Relaxed point defects in Mg3N2 (Ia-3)

Each is one defect in a periodic cell, named by the atoms that it adds and removes. Nearby atoms may have rearranged, and its site needn't be the most stable one. Unless it was free, the lattice is the bulk crystal's, which may come from another functional.

One Mg vacancy (Mg47N32, net moment 2 μB), relaxed in r2SCAN:
79
Lattice="0 0 -9.9319 0 9.9319 0 9.9319 0 0" pbc="T T T"
N 7.443 5.277 -9.926
N 2.482 9.627 -9.921
N 4.964 2.489 -9.612
N 9.923 7.449 -9.618
Mg 8.846 1.51 -8.75
Mg 1.047 3.502 -8.811
Mg 6.469 3.803 -8.823
Mg 1.51 6.153 -8.828
Mg 6.063 6.488 -8.751
Mg 3.818 8.375 -8.803
Mg 8.42 8.767 -8.823
Mg 3.476 1.156 -8.731
Mg 6.155 1.114 -8.424
Mg 3.781 3.863 -8.418
Mg 8.758 6.073 -8.42
Mg 1.164 8.842 -8.41
N 4.75 9.808 -7.581
N 2.394 2.525 -7.546
N 0.3 4.972 -7.451
N 9.643 0.009 -7.44
N 7.45 2.481 -7.438
N 5.257 4.967 -7.438
N 7.462 7.439 -7.44
N 2.474 7.465 -7.449
Mg 1.282 1.105 -6.454
Mg 8.755 3.862 -6.469
Mg 3.795 6.12 -6.478
Mg 6.173 8.814 -6.469
Mg 8.469 1.168 -6.062
Mg 6.017 3.406 -6.148
Mg 1.522 3.791 -6.074
Mg 6.472 6.12 -6.064
Mg 1.112 6.486 -6.13
Mg 8.855 8.422 -6.129
Mg 3.495 8.913 -6.087
N 0.017 2.494 -5.264
N 4.974 7.468 -5.272
N 7.45 4.657 -4.964
N 2.489 5.275 -4.97
N 7.472 9.626 -4.961
N 2.393 0.235 -4.914
N 9.921 7.425 -4.65
N 5.032 2.525 -4.536
Mg 3.438 3.797 -3.856
Mg 8.419 6.136 -3.864
Mg 6.515 1.149 -3.843
Mg 1.09 1.475 -3.788
Mg 8.849 3.453 -3.798
Mg 3.856 6.495 -3.806
Mg 6.071 8.415 -3.795
Mg 1.489 8.72 -3.844
Mg 3.788 1.073 -3.62
Mg 1.164 6.051 -3.453
Mg 6.193 3.947 -3.429
Mg 8.758 8.819 -3.442
N 5.269 0.001 -2.507
N 2.479 2.475 -2.501
N 7.436 2.496 -2.483
N 4.663 4.967 -2.483
N 9.613 4.963 -2.48
N 2.471 7.431 -2.469
N 7.442 7.442 -2.478
N 0.285 9.914 -2.452
Mg 8.757 1.096 -1.498
Mg 1.164 3.85 -1.543
Mg 6.131 6.08 -1.495
Mg 3.782 8.855 -1.535
Mg 6.038 1.512 -1.173
Mg 3.852 3.431 -1.17
Mg 8.827 6.482 -1.168
Mg 1.097 8.421 -1.151
Mg 1.528 1.17 -1.092
Mg 8.412 3.805 -1.096
Mg 3.443 6.132 -1.112
Mg 6.468 8.768 -1.104
N 9.912 2.489 -0.325
N 4.959 7.439 -0.321
N 7.449 0.309 -0.003
N 2.462 4.666 -0.016
